Relaxed structures from a DFT study of an O vacancy in a stack of monoclinic HfO2(010) between TiN(001) electrodes

They can include metastable forms and reference structures, such as a clean host or a free molecule. Learned potentials proposed many of the starting structures, and made any amorphous part.

A periodic cell (Hf56N60O111Ti60), relaxed in HSE06:
287
Lattice="10.59 0 0 3.6134 10.0883 0 0.1023 0.1834 29.9502" pbc="T T T"
Ti 7.429 0.592 0.038
N 10.038 4.499 0.004
N 12.4 6.165 0.043
Ti 10.368 6.614 0.022
N 9.402 0.237 0.053
Ti 3.198 1.392 0.117
Ti 9.729 2.327 0.112
Ti 5.681 3.317 0.116
Ti 12.012 4.167 0.132
Ti 8.048 5.002 0.086
N 5.929 5.324 0.058
Ti 3.879 5.877 0.063
Ti 6.239 7.398 0.093
N 10.676 8.68 0.06
Ti 8.613 8.991 0.098
N 6.541 9.502 0.076
Ti 4.433 9.811 0.096
Ti 12.675 8.255 0.192
N 7.362 0.688 2.101
Ti 5.306 1.089 2.095
N 3.253 1.52 2.123
Ti 1.21 1.955 2.105
N 9.732 2.375 2.138
Ti 7.674 2.791 2.064
N 5.619 3.211 2.12
Ti 3.556 3.663 2.087
N 1.505 4.04 2.144
Ti 10.06 4.483 2.117
N 7.986 4.897 2.131
N 3.876 5.729 2.132
N 10.353 6.577 2.149
Ti 8.301 7.005 2.142
N 6.254 7.399 2.14
Ti 4.207 7.799 2.071
N 12.716 8.253 2.145
N 4.491 9.926 2.127
Ti 9.393 0.296 2.167
Ti 5.925 5.303 2.157
Ti 12.394 6.111 2.168
Ti 10.629 8.681 2.175
N 8.602 9.091 2.154
Ti 6.582 9.5 2.158
N 9.418 0.262 4.223
N 5.31 1.102 4.21
Ti 3.253 1.522 4.194
N 1.197 1.94 4.203
Ti 9.723 2.365 4.206
N 7.678 2.786 4.21
Ti 5.634 3.218 4.163
N 3.565 3.622 4.21
Ti 1.497 4.052 4.198
N 10.045 4.466 4.245
Ti 7.994 4.877 4.25
N 5.933 5.303 4.235
N 12.413 6.145 4.25
N 4.188 7.819 4.215
Ti 12.734 8.249 4.25
Ti 8.619 9.066 4.245
N 6.556 9.503 4.234
Ti 4.481 9.908 4.222
Ti 7.381 0.71 4.254
Ti 3.889 5.728 4.269
Ti 10.348 6.558 4.306
N 8.301 6.983 4.26
Ti 6.232 7.39 4.252
N 10.668 8.675 4.258
Ti 9.422 0.269 6.296
N 7.371 0.685 6.332
Ti 5.317 1.115 6.304
N 3.254 1.515 6.3
Ti 1.215 1.964 6.265
N 9.733 2.361 6.302
Ti 7.656 2.786 6.335
Ti 3.569 3.606 6.312
N 1.519 4.034 6.324
N 7.985 4.875 6.341
Ti 5.927 5.272 6.324
N 3.877 5.71 6.329
N 10.361 6.564 6.339
N 6.247 7.384 6.324
Ti 4.197 7.792 6.324
N 12.728 8.249 6.32
N 8.618 9.094 6.324
Ti 6.592 9.493 6.335
N 4.509 9.922 6.303
N 5.617 3.197 6.355
Ti 10.055 4.468 6.397
Ti 12.404 6.13 6.355
Ti 8.316 6.98 6.385
Ti 10.639 8.668 6.378
N 1.217 1.944 8.331
Ti 9.794 2.28 8.343
Ti 10.414 6.522 8.345
Ti 6.156 7.373 8.347
Ti 12.845 8.313 8.337
Ti 8.592 9.203 8.337
Ti 4.504 9.939 8.331
N 9.452 0.257 8.447
Ti 7.387 0.821 8.372
N 5.317 1.099 8.424
Ti 3.246 1.536 8.36
N 7.661 2.783 8.441
N 3.529 3.59 8.441
Ti 1.546 3.961 8.367
Ti 7.89 4.747 8.372
Ti 3.907 5.679 8.364
N 4.195 7.813 8.4
N 5.923 5.275 8.526
N 12.426 6.167 8.531
N 8.343 6.967 8.516
N 10.655 8.687 8.518
N 6.562 9.469 8.508
Ti 5.549 3.15 8.581
N 10.042 4.438 8.559
O 3.179 1.344 10.413
O 9.924 2.253 10.443
O 4.508 9.899 10.42
O 7.715 0.64 10.51
O 3.847 5.624 10.478
O 6.372 7.329 10.467
O 12.639 8.351 10.527
O 5.223 3.34 10.585
O 12.094 4.233 10.563
O 7.966 4.928 10.564
Hf 8.326 6.906 10.637
Hf 9.995 4.154 10.729
O 10.434 6.577 10.652
O 8.571 8.986 10.678
Hf 10.64 8.956 10.657
Hf 6.414 9.501 10.727
Hf 12.623 6.302 10.816
Hf 9.697 0.332 11.115
Hf 5.717 5.219 11.239
Hf 3.222 3.063 11.344
O 5.322 6.642 12.602
O 1.708 2.749 12.727
O 9.703 4.175 12.778
O 4.154 4.259 12.807
O 12.589 6.121 12.819
O 8.544 6.795 12.833
O 10.974 8.98 12.75
O 3.348 9.071 12.842
O 6.29 9.335 12.802
O 9.362 1.362 12.895
O 4.192 1.701 12.868
O 6.768 4.24 12.872
Hf 10.73 2.712 13.838
Hf 4.828 8.035 13.766
Hf 5.449 2.998 13.852
Hf 9.918 7.798 13.961
Hf 8.244 5.008 14.088
Hf 3.757 0.26 14.232
Hf 2.886 5.134 14.27
Hf 12.729 9.94 14.267
O 5.57 1.162 14.865
O 9.975 6.095 14.924
O 10.769 1.013 14.97
O 4.476 6.232 14.992
O 8.607 8.82 15.129
O 1.497 3.778 15.248
O 6.826 3.747 15.344
O 9.429 3.691 15.345
O 6 8.848 15.333
O 4.203 3.698 15.374
O 11.271 8.719 15.35
O 3.341 8.705 15.459
O 7.283 6.227 15.563
O 8.179 1.119 15.691
O 2.828 1.216 15.674
O 12.569 6.17 15.786
Hf 6.48 0.118 16.366
Hf 10.883 5.085 16.42
Hf 5.585 5.172 16.352
Hf 4.742 10.135 16.463
Hf 8.169 2.848 16.824
Hf 7.331 7.885 16.786
Hf 2.874 2.882 16.866
Hf 12.638 7.862 16.897
O 1.161 1.816 17.515
O 6.451 1.798 17.506
O 10.898 6.818 17.545
O 5.653 6.859 17.504
O 8.771 9.256 17.764
O 9.601 4.217 17.872
O 4.314 4.254 17.873
O 3.483 9.276 17.937
O 6.145 9.287 17.948
O 1.662 4.231 17.983
O 6.95 4.238 17.98
O 11.415 9.287 17.959
O 3.817 1.809 18.311
O 9.079 1.795 18.342
O 8.266 6.826 18.279
O 2.982 6.824 18.366
Hf 5.542 2.87 19
Hf 10.81 2.855 19.026
Hf 4.712 7.875 19.021
Hf 9.969 7.898 18.973
Hf 8.247 5.094 19.425
Hf 7.412 10.163 19.425
Hf 12.693 10.156 19.434
Hf 2.967 5.085 19.456
O 5.552 1.122 20.09
O 10.822 1.109 20.074
O 4.685 6.145 20.121
O 9.96 6.173 20.13
O 5.986 8.78 20.441
O 11.266 8.77 20.444
O 1.512 3.72 20.521
O 6.838 3.677 20.529
O 9.445 3.711 20.527
O 3.34 8.759 20.542
O 8.626 8.781 20.517
O 4.179 3.714 20.575
O 2.894 1.131 20.908
O 12.621 6.128 20.929
O 7.297 6.155 20.859
O 8.215 1.108 21.007
Hf 4.771 10.173 21.548
Hf 5.626 5.106 21.622
Hf 10.871 5.12 21.603
Hf 10.061 10.169 21.6
Hf 7.375 7.848 22.009
Hf 12.64 7.86 21.972
Hf 2.89 2.83 22.086
Hf 8.166 2.832 22.094
O 1.127 1.786 22.67
O 5.647 6.849 22.709
O 10.979 6.768 22.793
O 6.496 1.745 22.854
O 9.605 4.145 22.989
O 11.445 9.225 23
O 6.174 9.3 23.049
O 3.468 9.362 23.033
O 4.349 4.228 23.097
O 8.769 9.317 23.061
O 6.953 4.216 23.159
O 1.733 4.18 23.311
O 8.34 6.756 23.372
O 3.065 6.951 23.486
O 3.803 1.802 23.573
O 9.136 1.723 23.911
Hf 4.777 8.111 24.138
Hf 10.851 2.854 24.212
Hf 9.977 7.975 24.228
Hf 5.487 2.862 24.326
Hf 8.273 5.107 24.616
Hf 3.119 5.288 24.564
Hf 12.617 9.873 24.58
Hf 7.397 10.054 24.639
O 4.778 6.578 25.496
O 8.432 8.587 25.49
O 11.126 9.043 25.465
O 5.132 1.281 25.638
O 9.697 3.929 25.616
O 9.637 6.399 25.596
O 5.849 9.13 25.601
O 1.221 2.044 25.699
O 6.994 3.741 25.69
O 3.339 8.807 25.668
O 4.308 4.055 25.762
O 12.256 5.467 25.813
Hf 6.042 5.394 26.798
Hf 10.717 5.103 26.979
Hf 8.469 7.372 27.172
Hf 4.599 8.149 27.226
Hf 5.332 1.066 27.708
Hf 1.193 1.862 27.696
Hf 7.946 3.06 27.687
O 6.425 7.338 27.693
O 7.334 1.156 27.774
O 3.335 1.88 27.848
Hf 3.635 3.993 27.848
O 8.043 5.17 27.771
O 9.902 2.673 27.9
O 5.724 3.446 27.92
O 1.609 4.014 27.943
O 4.133 5.996 27.852
O 4.541 10.013 27.935
O 10.314 6.773 27.968
O 8.631 9.252 27.981
N 7.793 3.003 29.84
N 4.262 8.016 29.765
N 5.39 1.283 29.878
N 1.296 2.079 29.92
N 3.663 3.847 29.924
N 8.392 7.19 29.927

A periodic cell (Hf56N60O111Ti60), relaxed in HSE06:
287
Lattice="10.59 0 0 3.6134 10.0883 0 0.1023 0.1834 29.9502" pbc="T T T"
Ti 7.487 0.731 0.043
N 7.714 2.803 0.021
Ti 8.062 4.891 0.005
N 5.98 5.29 0.001
N 8.344 7.011 0.002
Ti 6.268 7.409 0.032
N 6.607 9.481 0.047
N 9.458 0.28 0.076
Ti 3.248 1.422 0.099
Ti 5.751 3.234 0.078
Ti 12.054 4.124 0.107
Ti 3.911 5.795 0.078
N 12.449 6.133 0.062
Ti 10.421 6.554 0.053
Ti 12.83 8.184 0.079
Ti 8.613 9.054 0.058
Ti 4.525 9.841 0.082
Ti 9.442 0.254 2.137
N 7.408 0.686 2.098
Ti 5.336 1.092 2.095
N 3.285 1.51 2.109
Ti 1.238 1.921 2.114
N 9.768 2.377 2.09
Ti 7.719 2.789 2.145
N 5.662 3.202 2.098
Ti 3.586 3.631 2.099
N 1.537 4.042 2.13
Ti 10.089 4.507 2.098
N 8.029 4.893 2.1
Ti 5.988 5.282 2.125
N 3.923 5.717 2.124
N 10.389 6.566 2.136
Ti 8.346 7.001 2.131
N 6.292 7.389 2.109
Ti 4.221 7.811 2.091
N 12.761 8.25 2.146
Ti 10.729 8.637 2.074
N 8.657 9.079 2.12
Ti 6.607 9.501 2.139
N 4.536 9.915 2.121
Ti 12.437 6.15 2.159
N 9.456 0.26 4.205
Ti 7.419 0.668 4.228
N 5.346 1.099 4.205
Ti 3.285 1.513 4.176
N 1.231 1.936 4.188
Ti 9.76 2.365 4.226
N 7.711 2.779 4.217
Ti 5.664 3.212 4.167
N 3.602 3.612 4.2
Ti 1.529 4.038 4.21
N 10.078 4.458 4.231
Ti 8.027 4.885 4.239
N 5.97 5.291 4.217
Ti 3.929 5.715 4.236
N 12.451 6.136 4.235
N 8.336 6.978 4.233
Ti 6.276 7.383 4.242
N 4.226 7.815 4.209
N 10.704 8.669 4.226
Ti 8.66 9.064 4.243
N 6.594 9.498 4.221
Ti 4.52 9.911 4.202
Ti 10.384 6.568 4.276
Ti 12.76 8.253 4.266
Ti 1.245 1.961 6.248
Ti 9.46 0.256 6.291
N 7.402 0.677 6.327
Ti 5.343 1.105 6.282
N 3.287 1.509 6.292
N 9.764 2.356 6.302
Ti 7.684 2.78 6.292
Ti 3.6 3.596 6.29
N 1.55 4.031 6.312
N 8.014 4.868 6.335
Ti 5.959 5.272 6.321
N 3.907 5.705 6.317
Ti 12.433 6.126 6.337
N 10.393 6.563 6.325
N 6.281 7.379 6.314
Ti 4.231 7.791 6.302
N 12.758 8.244 6.315
N 8.648 9.087 6.312
Ti 6.614 9.491 6.325
N 4.539 9.916 6.296
N 5.645 3.194 6.351
Ti 10.086 4.467 6.382
Ti 8.352 6.973 6.355
Ti 10.667 8.662 6.387
N 1.246 1.937 8.332
Ti 9.83 2.267 8.329
Ti 1.575 3.965 8.347
Ti 10.438 6.533 8.336
Ti 6.179 7.362 8.334
Ti 12.862 8.307 8.323
Ti 8.629 9.191 8.321
Ti 4.526 9.946 8.328
N 9.477 0.256 8.439
Ti 7.415 0.809 8.371
N 5.346 1.091 8.406
Ti 3.258 1.538 8.354
N 7.685 2.779 8.413
N 3.558 3.589 8.415
Ti 7.923 4.745 8.368
Ti 3.931 5.673 8.361
N 4.225 7.809 8.376
N 5.95 5.269 8.512
N 12.448 6.166 8.523
N 8.369 6.959 8.51
N 10.681 8.686 8.515
N 6.587 9.462 8.497
Ti 5.566 3.153 8.58
N 10.066 4.435 8.555
O 3.215 1.327 10.4
O 9.939 2.249 10.432
O 4.524 9.895 10.414
O 7.736 0.633 10.5
O 3.873 5.667 10.452
O 6.395 7.318 10.458
O 12.658 8.35 10.529
O 5.214 3.353 10.576
O 1.533 4.232 10.566
O 7.992 4.919 10.551
O 10.45 6.573 10.637
Hf 10.023 4.145 10.736
Hf 8.346 6.895 10.652
Hf 10.659 8.947 10.664
O 8.589 8.976 10.66
Hf 6.43 9.489 10.726
Hf 12.643 6.301 10.818
Hf 9.715 0.331 11.129
Hf 5.713 5.226 11.246
Hf 3.215 3.023 11.38
O 5.302 6.659 12.594
O 1.663 2.681 12.696
O 10.957 8.977 12.748
O 9.695 4.184 12.775
O 4.126 4.264 12.809
O 12.591 6.136 12.815
O 8.534 6.806 12.823
O 3.342 9.096 12.85
O 6.294 9.338 12.797
O 9.339 1.373 12.896
O 4.18 1.71 12.874
O 6.751 4.254 12.874
Hf 10.713 2.722 13.847
Hf 4.815 8.048 13.771
Hf 5.429 3.019 13.873
Hf 9.892 7.819 13.978
Hf 8.227 5.019 14.104
Hf 3.731 0.272 14.249
Hf 2.876 5.172 14.29
Hf 12.707 9.963 14.283
O 5.539 1.18 14.88
O 9.956 6.108 14.917
O 10.734 1.034 14.985
O 4.465 6.261 14.996
O 8.578 8.837 15.137
O 1.476 3.806 15.222
O 6.806 3.766 15.343
O 5.974 8.873 15.332
O 4.182 3.727 15.383
O 9.405 3.707 15.351
O 11.241 8.744 15.358
O 3.313 8.723 15.47
O 7.265 6.246 15.568
O 8.151 1.135 15.699
O 2.794 1.24 15.673
O 12.544 6.2 15.793
Hf 6.451 0.139 16.388
Hf 10.861 5.105 16.432
Hf 5.569 5.191 16.375
Hf 4.712 10.149 16.479
Hf 8.144 2.866 16.841
Hf 7.302 7.901 16.805
Hf 2.849 2.901 16.876
Hf 12.602 7.888 16.917
O 1.128 1.837 17.514
O 6.421 1.821 17.515
O 10.853 6.844 17.542
O 5.615 6.887 17.512
O 8.735 9.277 17.771
O 9.569 4.232 17.879
O 4.284 4.279 17.883
O 1.635 4.259 17.957
O 6.921 4.27 17.96
O 3.447 9.298 17.953
O 6.11 9.31 17.951
O 11.377 9.302 17.992
O 3.781 1.83 18.316
O 8.225 6.848 18.293
O 9.038 1.805 18.357
O 2.935 6.853 18.382
Hf 5.513 2.898 19.014
Hf 10.773 2.864 19.027
Hf 4.67 7.905 19.047
Hf 9.93 7.917 19.001
Hf 8.202 5.108 19.446
Hf 7.368 10.182 19.433
Hf 2.93 5.114 19.465
Hf 12.657 10.17 19.476
O 5.508 1.145 20.108
O 10.785 1.125 20.085
O 4.647 6.171 20.122
O 9.922 6.188 20.122
O 5.939 8.809 20.45
O 6.801 3.713 20.487
O 9.416 3.722 20.544
O 1.482 3.75 20.465
O 8.578 8.805 20.52
O 11.221 8.787 20.505
O 4.147 3.736 20.582
O 3.295 8.782 20.592
O 2.841 1.148 20.906
O 7.249 6.19 20.867
O 8.177 1.116 21.036
O 12.605 6.162 20.957
Hf 1.112 0.137 21.611
Hf 5.586 5.125 21.63
Hf 10.836 5.12 21.593
Hf 10.015 10.212 21.626
Hf 7.308 7.889 22.008
Hf 12.596 7.868 22.037
Hf 2.838 2.837 22.063
Hf 8.178 2.835 22.153
O 1.064 1.863 22.684
O 10.912 6.796 22.779
O 5.591 6.855 22.754
O 6.441 1.779 22.869
O 9.562 4.245 23.003
O 6.13 9.32 23.041
O 1.688 4.246 23.125
O 6.919 4.226 23.07
O 4.257 4.306 23.123
O 11.389 9.245 23.137
O 8.74 9.322 23.064
O 3.429 9.372 23.09
O 8.285 6.823 23.4
O 3.724 1.835 23.578
O 2.929 6.987 23.648
O 9.116 1.782 23.835
Hf 9.914 7.929 24.235
Hf 5.396 2.954 24.31
Hf 10.842 3.094 24.319
Hf 4.761 8.088 24.256
Hf 2.878 5.204 24.566
Hf 8.111 5.154 24.634
Hf 12.676 9.98 24.552
Hf 7.38 10.09 24.619
O 6.567 4.144 25.524
O 11.765 4.788 25.517
O 8.469 8.646 25.51
O 5.181 1.329 25.626
O 9.364 3.838 25.584
O 9.561 6.369 25.625
O 5.888 9.179 25.557
O 0.998 1.87 25.657
O 3.93 3.928 25.738
O 4.711 6.621 25.675
O 3.337 8.925 25.711
O 11.227 8.93 25.65
Hf 10.281 4.771 27.148
Hf 6.136 5.404 27.069
Hf 8.359 7.352 27.122
Hf 4.367 8.088 27.36
Hf 1.173 1.827 27.623
Hf 5.477 1.279 27.667
Hf 11.149 8.828 27.727
Hf 3.57 3.931 27.794
O 8.171 5.288 27.813
O 6.373 7.431 27.826
O 7.416 0.766 27.866
O 3.334 1.83 27.852
O 10.017 2.775 27.936
O 5.632 3.379 27.911
O 1.578 4.082 27.931
O 4.149 5.891 27.941
O 10.392 6.866 27.889
O 8.93 9.27 27.949
O 4.609 9.993 27.985
N 4.33 7.983 29.817
N 5.444 1.284 29.871
N 1.332 2.081 29.923
Ti 9.811 2.588 29.925
N 3.678 3.819 29.934
N 10.176 4.695 29.891
N 10.853 8.854 29.926

A periodic cell (Hf56N60O111Ti60), relaxed in HSE06:
287
Lattice="10.59 0 0 3.6134 10.0883 0 0.1023 0.1834 29.9502" pbc="T T T"
N 10.064 4.478 0.005
Ti 3.909 5.826 0.026
N 12.419 6.151 0.049
Ti 10.392 6.569 0.007
Ti 8.663 9.087 0.041
N 6.582 9.476 0.046
N 9.419 0.233 0.09
Ti 7.382 0.658 0.055
N 5.314 1.078 0.07
Ti 3.303 1.355 0.052
Ti 9.683 2.353 0.107
Ti 5.726 3.174 0.091
Ti 12.063 4.129 0.105
Ti 8.039 4.897 0.061
N 5.959 5.3 0.053
Ti 6.277 7.399 0.064
N 10.716 8.655 0.092
Ti 4.478 9.806 0.098
Ti 12.697 8.241 0.203
N 7.381 0.67 2.136
N 3.273 1.497 2.089
Ti 1.222 1.923 2.111
N 9.751 2.362 2.129
Ti 7.697 2.784 2.127
N 5.641 3.19 2.114
Ti 3.582 3.629 2.08
N 1.527 4.022 2.125
Ti 10.076 4.474 2.114
N 8.009 4.878 2.118
Ti 5.96 5.296 2.132
N 3.901 5.707 2.108
N 10.376 6.557 2.136
Ti 8.319 6.977 2.133
N 6.278 7.378 2.123
Ti 4.236 7.79 2.086
N 12.738 8.236 2.149
N 8.625 9.069 2.141
N 4.514 9.907 2.127
Ti 9.424 0.277 2.17
Ti 5.32 1.07 2.169
Ti 12.419 6.102 2.156
Ti 10.648 8.646 2.18
Ti 6.601 9.471 2.151
N 9.437 0.247 4.227
N 5.328 1.087 4.233
Ti 3.262 1.517 4.213
N 1.218 1.922 4.196
Ti 9.751 2.35 4.207
N 7.697 2.771 4.232
Ti 5.647 3.213 4.179
N 3.588 3.6 4.206
Ti 1.522 4.04 4.192
N 10.065 4.45 4.245
N 5.954 5.282 4.224
N 12.434 6.128 4.244
N 8.322 6.967 4.248
Ti 6.255 7.363 4.248
N 4.21 7.802 4.215
N 6.574 9.489 4.232
Ti 4.496 9.892 4.218
Ti 7.408 0.679 4.276
Ti 8.015 4.867 4.255
Ti 3.905 5.701 4.254
Ti 10.372 6.543 4.3
Ti 12.744 8.232 4.251
N 10.685 8.659 4.262
Ti 8.644 9.044 4.254
Ti 9.452 0.252 6.304
N 7.389 0.669 6.35
Ti 5.323 1.108 6.291
N 3.27 1.5 6.308
Ti 1.242 1.949 6.256
N 9.753 2.345 6.31
Ti 7.671 2.78 6.327
Ti 3.585 3.589 6.31
N 1.537 4.019 6.319
N 8.002 4.861 6.341
Ti 5.948 5.262 6.33
N 3.895 5.696 6.325
N 10.379 6.548 6.338
N 6.265 7.367 6.321
Ti 4.219 7.782 6.314
N 12.747 8.233 6.322
N 8.634 9.079 6.334
Ti 6.599 9.475 6.337
N 4.526 9.905 6.302
N 5.631 3.187 6.365
Ti 10.071 4.451 6.395
Ti 12.42 6.113 6.352
Ti 8.333 6.956 6.382
Ti 10.655 8.647 6.384
N 1.232 1.931 8.334
Ti 9.817 2.259 8.35
Ti 10.43 6.521 8.345
Ti 6.175 7.352 8.346
Ti 12.854 8.301 8.34
Ti 8.613 9.188 8.34
Ti 4.514 9.93 8.335
Ti 7.402 0.804 8.378
N 5.333 1.083 8.425
Ti 3.258 1.529 8.36
N 7.677 2.769 8.435
N 3.544 3.58 8.436
Ti 1.561 3.953 8.364
Ti 7.912 4.735 8.375
Ti 3.917 5.664 8.366
N 4.212 7.799 8.385
N 9.466 0.246 8.454
N 5.938 5.261 8.529
N 12.44 6.156 8.53
N 8.357 6.955 8.519
N 10.67 8.674 8.525
N 6.578 9.453 8.511
Ti 5.559 3.145 8.592
N 10.057 4.427 8.562
O 3.198 1.329 10.413
O 9.934 2.244 10.445
O 4.516 9.886 10.424
O 7.728 0.628 10.515
O 3.858 5.636 10.466
O 6.385 7.312 10.471
O 12.651 8.342 10.535
O 5.222 3.345 10.591
O 12.11 4.225 10.571
O 7.982 4.916 10.566
Hf 8.34 6.892 10.643
Hf 10.009 4.145 10.735
O 10.445 6.566 10.651
Hf 10.653 8.944 10.669
O 8.583 8.973 10.676
Hf 6.424 9.488 10.727
Hf 12.632 6.293 10.822
Hf 9.709 0.327 11.131
Hf 5.712 5.23 11.246
Hf 3.222 3.038 11.366
O 5.288 6.662 12.596
O 1.685 2.699 12.711
O 9.701 4.187 12.782
O 4.135 4.265 12.816
O 12.589 6.134 12.821
O 8.539 6.809 12.835
O 10.97 8.985 12.758
O 6.296 9.341 12.807
O 9.351 1.377 12.901
O 4.194 1.713 12.874
O 6.757 4.267 12.88
O 3.344 9.096 12.854
Hf 10.727 2.727 13.846
Hf 4.823 8.056 13.772
Hf 5.441 3.023 13.867
Hf 9.9 7.824 13.976
Hf 8.241 5.027 14.1
Hf 3.742 0.281 14.245
Hf 2.889 5.174 14.286
Hf 12.715 9.966 14.281
O 5.55 1.188 14.884
O 9.969 6.118 14.924
O 10.747 1.041 14.989
O 4.477 6.265 15.002
O 8.59 8.845 15.14
O 1.494 3.812 15.231
O 6.822 3.772 15.344
O 5.987 8.877 15.342
O 4.2 3.731 15.386
O 9.425 3.717 15.359
O 11.252 8.75 15.364
O 3.327 8.73 15.47
O 7.281 6.254 15.575
O 8.162 1.144 15.698
O 2.809 1.247 15.675
O 12.558 6.207 15.794
Hf 6.464 0.148 16.382
Hf 10.879 5.115 16.429
Hf 5.585 5.199 16.37
Hf 4.727 10.161 16.475
Hf 8.161 2.877 16.834
Hf 7.316 7.91 16.803
Hf 2.868 2.913 16.873
Hf 12.619 7.897 16.911
O 1.153 1.845 17.523
O 6.443 1.828 17.517
O 5.634 6.893 17.512
O 10.872 6.854 17.546
O 8.752 9.285 17.775
O 9.591 4.25 17.889
O 4.306 4.287 17.885
O 3.465 9.312 17.948
O 1.656 4.272 17.961
O 6.946 4.278 17.962
O 6.125 9.316 17.961
O 11.394 9.312 17.99
O 3.803 1.84 18.314
O 9.068 1.824 18.347
O 8.24 6.861 18.305
O 2.962 6.863 18.375
Hf 5.538 2.908 19.006
Hf 10.802 2.884 19.021
Hf 4.688 7.914 19.038
Hf 9.951 7.925 18.997
Hf 8.23 5.12 19.444
Hf 7.392 10.195 19.426
Hf 2.955 5.132 19.468
Hf 12.669 10.19 19.458
O 5.524 1.154 20.1
O 10.792 1.155 20.097
O 4.682 6.176 20.119
O 9.951 6.198 20.121
O 6.823 3.737 20.485
O 1.519 3.76 20.467
O 5.951 8.817 20.464
O 8.596 8.815 20.532
O 11.238 8.803 20.5
O 4.178 3.75 20.584
O 9.452 3.741 20.566
O 3.309 8.801 20.566
O 2.867 1.149 20.906
O 7.29 6.196 20.89
O 12.628 6.198 20.947
O 8.171 1.141 20.997
Hf 1.112 0.149 21.592
Hf 5.617 5.121 21.624
Hf 10.889 5.14 21.587
Hf 10.034 10.219 21.618
Hf 7.305 7.907 21.993
Hf 12.617 7.932 22.034
Hf 2.898 2.838 22.063
Hf 8.226 2.848 22.139
O 1.139 1.862 22.7
O 5.59 6.871 22.718
O 6.458 1.798 22.827
O 10.93 6.83 22.763
O 9.62 4.318 23.043
O 1.754 4.247 23.114
O 6.962 4.243 23.118
O 4.332 4.261 23.132
O 6.109 9.325 23.07
O 8.721 9.338 23.088
O 11.398 9.29 23.132
O 3.436 9.389 23.052
O 8.266 6.863 23.432
O 3.746 1.816 23.6
O 2.957 6.948 23.586
O 9.227 1.83 23.654
Hf 9.93 7.917 24.179
Hf 4.692 8.094 24.164
Hf 5.482 2.871 24.328
Hf 10.889 3.045 24.252
Hf 3.008 5.197 24.559
Hf 8.174 5.166 24.616
Hf 7.323 10.061 24.626
Hf 12.599 10.091 24.669
O 11.861 4.796 25.479
O 5.108 1.249 25.569
O 6.793 3.954 25.626
O 9.631 6.364 25.596
O 4.71 6.568 25.554
O 8.548 8.724 25.604
O 11.117 8.984 25.581
O 5.844 9.055 25.614
O 0.968 1.879 25.679
O 9.364 3.783 25.66
O 4.136 3.963 25.747
O 3.284 8.875 25.692
Hf 9.946 10.196 26.655
Hf 6.035 5.447 26.94
Hf 10.53 4.866 27.072
Hf 4.573 8.142 27.228
Hf 7.912 2.893 27.254
Hf 8.491 7.272 27.251
Hf 1.162 1.835 27.678
Hf 3.716 3.756 27.817
O 8.128 5.091 27.759
O 6.432 7.376 27.776
O 3.189 1.829 27.869
O 9.88 2.807 27.909
O 5.834 3.53 27.916
O 1.643 4.045 27.913
O 4.132 5.93 27.882
O 7.39 1.082 28.017
O 10.383 6.656 27.954
O 8.903 9.151 28.017
O 4.515 9.988 27.963
N 4.28 7.997 29.784
N 1.29 2.064 29.923
N 7.81 2.974 29.907
N 3.691 3.797 29.92
N 8.426 7.154 29.912
